Relaxed point defects in LiNa7 (P4/mmm)

Each is one defect in a periodic cell, named by the atoms that it adds and removes. Nearby atoms may have rearranged, and its site needn't be the most stable one. Unless it was free, the lattice is the bulk crystal's, which may come from another functional.

Cu in place of one Na atom (CuLi6Na41), relaxed in r2SCAN:
48
Lattice="-11.7937 5.8969 0 -5.8969 11.7937 -8.1823 5.8969 -11.7937 -8.1823" pbc="T T T"
Na -3.018 -0.07 -14.445
Na -5.832 3 -14.41
Na -8.717 5.799 -14.42
Na -2.557 2.941 -12.552
Na -11.795 6.236 -12.539
Na -5.918 -0.01 -12.356
Na -8.855 2.925 -12.207
Na -5.897 5.897 -12.121
Na -5.897 -2.948 -10.198
Na -8.92 5.957 -10.215
Na -14.668 11.734 -10.215
Na -0.135 -2.798 -10.125
Na -8.756 -0.039 -10.067
Na -2.942 0.02 -10.124
Na -5.794 2.786 -10.122
Na -6 9.008 -10.122
Na -11.794 8.845 -10.008
Li 0 -5.897 -8.323
Na -8.896 3.021 -8.264
Li -5.897 5.897 -8.254
Na -14.691 14.669 -8.264
Na -2.926 3.031 -8.145
Li -11.732 5.924 -8.11
Na -8.868 8.763 -8.145
Li -11.855 11.766 -8.11
Na 3.274 -8.85 -7.976
Na -3.274 -2.943 -7.976
Li -5.889 -5.303 -7.786
Li -5.905 -0.594 -7.786
Cu -5.897 -2.948 -6.4
Na -2.879 0.07 -6.263
Na -5.938 2.849 -6.254
Na -5.856 8.944 -6.254
Na 2.82 -5.799 -6.238
Na -0.065 -3 -6.228
Na -8.771 5.859 -6.212
Na -3.023 5.935 -6.212
Na -11.794 8.845 -6.204
Na -3.34 -2.941 -4.369
Na -5.896 -0.339 -4.357
Na -11.772 5.907 -4.174
Na -2.952 2.972 -4.114
Na -8.842 8.822 -4.114
Na -8.836 2.972 -4.025
Na -5.897 5.897 -3.996
Na -2.954 -0.02 -1.941
Na -5.762 2.798 -1.943
Na -8.934 5.936 -1.885

Cu in place of one Li atom (CuLi5Na42), relaxed in r2SCAN:
48
Lattice="-11.7937 5.8969 0 -5.8969 11.7937 -8.1823 5.8969 -11.7937 -8.1823" pbc="T T T"
Na -2.657 0.003 -14.557
Na -9.137 5.894 -14.557
Na -5.897 2.948 -14.326
Na -5.807 -0.096 -12.258
Na -2.912 2.916 -12.296
Na -8.882 2.981 -12.296
Na -5.987 5.993 -12.258
Na 0 0 -12.116
Na 2.941 -5.888 -10.186
Na -5.897 2.948 -10.154
Na -14.734 11.785 -10.186
Na 0.012 -2.963 -10.105
Na -2.96 0.021 -10.103
Na -8.834 5.876 -10.103
Na -11.806 8.86 -10.105
Na -5.905 -3.244 -9.988
Na -5.889 9.14 -9.988
Na 2.857 -8.764 -8.182
Li -0.075 -5.933 -8.182
Na -2.904 -2.897 -8.182
Li -5.928 -0.088 -8.182
Li 0 0 -8.182
Na -8.826 2.911 -8.182
Na -2.968 2.985 -8.182
Li -5.865 5.984 -8.182
Na -8.889 8.794 -8.182
Li -11.719 11.829 -8.182
Na -14.651 14.661 -8.182
Na -5.905 -3.244 -6.377
Na -5.889 9.14 -6.377
Na 0.012 -2.963 -6.26
Na -2.96 0.021 -6.262
Na -8.834 5.876 -6.262
Na -11.806 8.86 -6.26
Na 2.941 -5.888 -6.179
Na -5.897 2.948 -6.211
Na -14.734 11.785 -6.179
Na 0 0 -4.248
Na -2.948 -2.948 -4.091
Na -5.807 -0.096 -4.106
Na -2.912 2.916 -4.069
Na -8.882 2.981 -4.069
Na -5.987 5.993 -4.106
Na -8.845 8.845 -4.091
Na -5.897 2.948 -2.038
Na -2.657 0.003 -1.808
Na -9.137 5.894 -1.808
Cu 0 0 0
